Relaxed structures: Cs2AuBi

One point defect at a time was put into Cs2AuBi: Cs vacancy; Au-on-Cs antisite; Cs interstitial. The perfect cell has 32 atoms. Its lattice was held, and the atoms relaxed.

Cs2AuBi (Cmcm), relaxed in r2SCAN+D3(BJ)-ATM:
{"group": "Cmcm", "cell": {"a": 11.812, "b": 7.974, "c": 7.357}, "sites": [["Au", "4a", 0, 0, 0], ["Bi", "4c", 0, 0.2548, 0.25], ["Cs", "8g", 0.1657, 0.311, 0.75]]}

A neutral Cs vacancy in Cs2AuBi (Cmcm), 32-atom cell, spin-polarized, relaxed in r2SCAN:
31
Lattice="0 8.0307 -7.4596 0 8.0307 7.4596 11.9128 0 0" pbc="T T T"
Bi 0.479 6.368 -5.595
Cs 4.665 6.418 -5.595
Bi 6.019 9.955 -5.595
Au 5.831 11.96 -3.777
Au 0.237 8.245 -3.615
Cs 9.849 5.732 -2.254
Cs 3.849 9.464 -1.861
Cs 7.825 9.471 -1.941
Cs 1.882 13.583 -1.883
Bi 5.871 13.908 -1.898
Cs 1.882 5.552 -1.847
Bi 5.871 5.877 -1.832
Bi 11.763 10.143 -1.679
Cs 9.849 13.762 -1.476
Au 0.237 0.215 -0.115
Au 5.986 11.868 -0.059
Au 5.831 3.929 0.047
Au 11.771 8.037 0.084
Cs 10.002 2.321 1.865
Cs 2.091 2.531 1.865
Bi 0.015 5.966 1.865
Cs 8.001 6.389 1.865
Cs 4.01 6.494 1.865
Bi 5.935 9.916 1.865
Cs 1.93 10.634 1.865
Cs 9.804 10.796 1.865
Au 11.771 8.037 3.646
Au 5.986 11.868 3.789
Bi 11.763 10.143 5.409
Cs 3.849 9.464 5.591
Cs 7.825 9.471 5.671

A neutral Cs vacancy in Cs2AuBi (Cmcm), 32-atom cell, spin-polarized, relaxed in PBEsol (doubtful):
31
Lattice="0 7.9174 -7.2837 0 7.9174 7.2837 11.7351 0 0" pbc="T T T"
Bi 0.458 6.258 -5.463
Cs 4.565 6.313 -5.463
Bi 5.944 9.73 -5.463
Au 0.219 8.122 -3.493
Cs 9.708 5.648 -2.12
Cs 7.71 9.347 -1.885
Bi 5.78 13.769 -1.891
Cs 1.871 5.459 -1.812
Bi 5.78 5.852 -1.75
Cs 3.797 9.329 -1.825
Cs 1.871 13.376 -1.83
Bi 11.585 10.015 -1.579
Cs 9.708 13.565 -1.522
Au 0.219 0.205 -0.149
Au 5.872 11.721 -0.093
Au 5.764 3.881 0.095
Au 11.613 7.916 0.166
Cs 9.844 2.256 1.821
Cs 2.078 2.452 1.821
Bi 0.01 5.759 1.821
Cs 7.883 6.345 1.821
Cs 3.922 6.423 1.821
Bi 5.852 9.779 1.821
Cs 1.918 10.51 1.821
Cs 9.644 10.708 1.821
Au 5.764 3.881 3.547
Au 11.613 7.916 3.476
Au 5.872 11.721 3.735
Bi 11.585 10.015 5.221
Cs 3.797 9.329 5.467
Cs 7.71 9.347 5.526

A neutral Cs vacancy in Cs2AuBi (Cmcm), 32-atom cell, spin-polarized, relaxed in r2SCAN+D3(BJ)-ATM:
31
Lattice="0 7.9737 -7.3574 0 7.9737 7.3574 11.8124 0 0" pbc="T T T"
Bi 0.423 6.288 -5.518
Cs 4.553 6.355 -5.518
Bi 5.97 9.821 -5.518
Au 5.789 11.862 -3.742
Au 0.229 8.182 -3.556
Cs 9.758 5.669 -2.196
Cs 7.79 9.373 -1.911
Cs 1.88 13.478 -1.87
Bi 5.827 13.843 -1.897
Cs 1.88 5.505 -1.808
Bi 5.827 5.869 -1.782
Cs 3.825 9.385 -1.831
Bi 11.679 10.102 -1.647
Cs 9.758 13.643 -1.483
Au 0.229 0.208 -0.122
Au 5.96 11.801 -0.07
Au 5.789 3.888 0.063
Au 11.662 7.987 0.1
Cs 9.897 2.319 1.839
Cs 2.083 2.522 1.839
Bi 0.002 5.882 1.839
Cs 7.938 6.38 1.839
Cs 3.957 6.469 1.839
Bi 5.893 9.839 1.839
Cs 1.926 10.57 1.839
Cs 9.704 10.793 1.839
Au 11.662 7.987 3.579
Au 5.96 11.801 3.749
Bi 11.679 10.102 5.325
Cs 3.825 9.385 5.509
Cs 7.79 9.373 5.59

A neutral Au-on-Cs antisite in Cs2AuBi (Cmcm), 32-atom cell, relaxed in r2SCAN:
32
Lattice="0 8.0307 -7.4596 0 8.0307 7.4596 11.9128 0 0" pbc="T T T"
Bi 10.859 6.601 -5.595
Au 8.362 7.863 -5.595
Bi 6.035 9.466 -5.595
Au 6.183 11.715 -4.005
Au 11.571 8.387 -3.638
Cs 9.67 5.477 -2.054
Cs 8.137 9.18 -2.06
Bi 5.816 13.631 -2.116
Bi 0.145 2.233 -2.001
Cs 1.715 5.831 -1.954
Cs 4.133 9.443 -1.85
Cs 1.715 13.862 -1.776
Bi 0.145 10.264 -1.728
Cs 9.67 13.507 -1.676
Bi 5.816 5.601 -1.614
Au 6.195 11.674 -0.201
Au 11.571 0.356 -0.092
Au 11.808 8.164 0.031
Au 6.183 3.684 0.275
Cs 1.989 2.439 1.865
Cs 9.821 2.888 1.865
Bi 11.904 6.136 1.865
Cs 4.038 6.373 1.865
Cs 7.985 6.558 1.865
Bi 5.949 9.856 1.865
Cs 1.908 10.563 1.865
Cs 9.713 10.762 1.865
Cs 5.122 14.04 1.865
Au 11.808 8.164 3.699
Au 6.195 11.674 3.931
Cs 4.133 9.443 5.58
Cs 8.137 9.18 5.79

A neutral Au-on-Cs antisite in Cs2AuBi (Cmcm), 32-atom cell, relaxed in PBEsol:
32
Lattice="0 7.9174 -7.2837 0 7.9174 7.2837 11.7351 0 0" pbc="T T T"
Bi 10.7 6.442 -5.463
Au 8.246 7.731 -5.463
Bi 5.929 9.306 -5.463
Au 11.39 8.241 -3.534
Bi 5.732 13.502 -2.078
Bi 0.15 2.23 -1.96
Cs 9.531 5.397 -1.97
Cs 8.016 9.06 -2.014
Cs 1.707 5.732 -1.918
Cs 4.069 9.309 -1.819
Bi 0.15 10.148 -1.682
Cs 9.531 13.315 -1.672
Cs 1.707 13.649 -1.724
Bi 5.732 5.585 -1.564
Au 6.096 11.513 -0.226
Au 11.39 0.323 -0.108
Au 11.642 8.031 0.029
Au 6.093 3.681 0.315
Cs 1.946 2.388 1.821
Cs 9.659 2.825 1.821
Bi 11.714 5.987 1.821
Cs 3.945 6.321 1.821
Cs 7.871 6.491 1.821
Bi 5.848 9.702 1.821
Cs 1.885 10.421 1.821
Cs 9.563 10.593 1.821
Cs 5.074 13.839 1.821
Au 6.093 3.681 3.327
Au 11.642 8.031 3.613
Au 6.096 11.513 3.868
Cs 4.069 9.309 5.46
Cs 8.016 9.06 5.656

A neutral Au-on-Cs antisite in Cs2AuBi (Cmcm), 32-atom cell, relaxed in r2SCAN+D3(BJ)-ATM:
32
Lattice="0 7.9737 -7.3574 0 7.9737 7.3574 11.8124 0 0" pbc="T T T"
Bi 10.837 6.492 -5.518
Au 8.32 7.725 -5.518
Bi 5.995 9.326 -5.518
Au 6.126 11.61 -3.967
Au 11.515 8.314 -3.591
Bi 5.765 13.567 -2.118
Bi 0.144 2.248 -1.971
Cs 9.591 5.436 -2.002
Cs 8.074 9.098 -2.011
Cs 1.717 5.786 -1.932
Cs 4.086 9.36 -1.811
Bi 0.144 10.222 -1.708
Cs 9.591 13.41 -1.677
Cs 1.717 13.759 -1.747
Bi 5.765 5.593 -1.561
Au 6.157 11.627 -0.203
Au 11.515 0.34 -0.088
Au 11.716 8.116 0.04
Au 6.126 3.637 0.288
Cs 2.028 2.461 1.839
Cs 9.736 2.84 1.839
Bi 11.794 6.06 1.839
Cs 3.969 6.381 1.839
Cs 7.918 6.522 1.839
Bi 5.884 9.796 1.839
Cs 1.868 10.58 1.839
Cs 9.611 10.707 1.839
Cs 4.878 13.92 1.839
Au 11.716 8.116 3.639
Au 6.157 11.627 3.882
Cs 4.086 9.36 5.49
Cs 8.074 9.098 5.69

A neutral Cs interstitial in Cs2AuBi (Cmcm), 32-atom cell, relaxed in r2SCAN:
33
Lattice="0 8.0307 -7.4596 0 8.0307 7.4596 11.9128 0 0" pbc="T T T"
Au 0.163 7.921 -7.199
Bi 0.207 5.865 -5.383
Cs 8.16 6.506 -5.336
Cs 3.222 8.031 -3.73
Au 11.68 8.031 -3.73
Au 5.894 4.212 -3.428
Cs 8.16 9.556 -2.124
Bi 0.207 10.196 -2.076
Cs 1.847 13.762 -2.094
Cs 9.881 5.413 -1.776
Bi 11.878 1.826 -1.685
Cs 1.961 5.201 -1.692
Cs 9.91 13.617 -1.691
Bi 5.938 6.261 -1.611
Cs 4.365 10.316 -1.22
Au 0.163 8.14 -0.261
Au 5.961 4.015 0
Au 7.048 12.046 0
Cs 4.365 13.776 1.22
Bi 5.938 1.77 1.611
Cs 1.961 2.829 1.692
Bi 11.878 6.205 1.685
Cs 9.91 10.475 1.691
Cs 9.881 2.617 1.776
Cs 4.047 6.661 1.799
Cs 7.922 6.662 1.912
Cs 1.847 10.33 2.094
Bi 6.019 10.233 2.174
Au 5.894 3.819 3.428
Au 11.66 8.031 3.73
Bi 6.019 5.828 5.285
Cs 7.922 9.4 5.548
Cs 4.047 9.4 5.661

A neutral Cs interstitial in Cs2AuBi (Cmcm), 32-atom cell, relaxed in PBEsol:
33
Lattice="0 7.9174 -7.2837 0 7.9174 7.2837 11.7351 0 0" pbc="T T T"
Au 0.141 7.797 -6.908
Bi 5.844 9.602 -5.727
Bi 0.186 5.685 -5.185
Cs 8.041 6.411 -5.204
Cs 3.087 7.917 -3.642
Au 11.46 7.917 -3.642
Au 5.833 4.124 -3.269
Cs 8.041 9.424 -2.079
Bi 0.186 10.15 -2.098
Cs 1.817 13.61 -2.008
Cs 1.965 5.075 -1.654
Cs 9.724 5.296 -1.738
Bi 11.723 1.782 -1.582
Bi 5.844 6.233 -1.557
Cs 9.771 13.442 -1.631
Cs 4.29 10.192 -1.251
Au 0.141 8.038 -0.376
Au 5.826 3.959 0
Au 6.899 11.876 0
Cs 4.29 13.561 1.251
Bi 11.723 6.135 1.582
Cs 9.771 10.31 1.631
Cs 9.724 2.622 1.738
Cs 1.965 2.842 1.654
Cs 4.007 6.595 1.772
Cs 7.84 6.573 1.861
Cs 1.817 10.142 2.008
Bi 5.954 10.091 2.11
Au 5.833 3.794 3.269
Au 11.487 7.917 3.642
Bi 5.954 5.744 5.173
Cs 7.84 9.261 5.423
Cs 4.007 9.239 5.511

A neutral Cs interstitial in Cs2AuBi (Cmcm), 32-atom cell, relaxed in r2SCAN+D3(BJ)-ATM:
33
Lattice="0 7.9737 -7.3574 0 7.9737 7.3574 11.8124 0 0" pbc="T T T"
Au 0.17 7.868 -7.065
Bi 0.2 5.78 -5.291
Cs 8.098 6.468 -5.262
Cs 3.153 7.974 -3.679
Au 11.547 7.974 -3.679
Au 5.844 4.17 -3.348
Cs 8.098 9.479 -2.096
Bi 0.2 10.167 -2.067
Cs 1.847 13.662 -2.053
Cs 9.785 5.339 -1.76
Cs 1.982 5.132 -1.669
Cs 9.829 13.524 -1.671
Bi 11.781 1.83 -1.645
Bi 5.89 6.256 -1.582
Cs 4.316 10.249 -1.218
Au 0.17 8.08 -0.293
Au 5.888 3.987 0
Au 6.994 11.961 0
Cs 4.316 13.672 1.218
Bi 5.89 1.717 1.582
Bi 11.781 6.144 1.645
Cs 1.982 2.842 1.669
Cs 9.829 10.398 1.671
Cs 9.785 2.634 1.76
Cs 3.996 6.649 1.776
Cs 7.87 6.639 1.876
Cs 1.847 10.259 2.053
Bi 5.968 10.142 2.151
Au 5.844 3.804 3.348
Au 11.567 7.974 3.679
Bi 5.968 5.806 5.206
Cs 7.87 9.308 5.481
Cs 3.996 9.299 5.581
